Relaxed crystal structures

PtTe (P42/mmc), relaxed in r2SCAN:
{"group": "P4_2/mmc", "cell": {"a": 3.946, "c": 6.822}, "sites": [["Pt", "2c", 0, 0.5, 0], ["Te", "2e", 0, 0, 0.25]]}
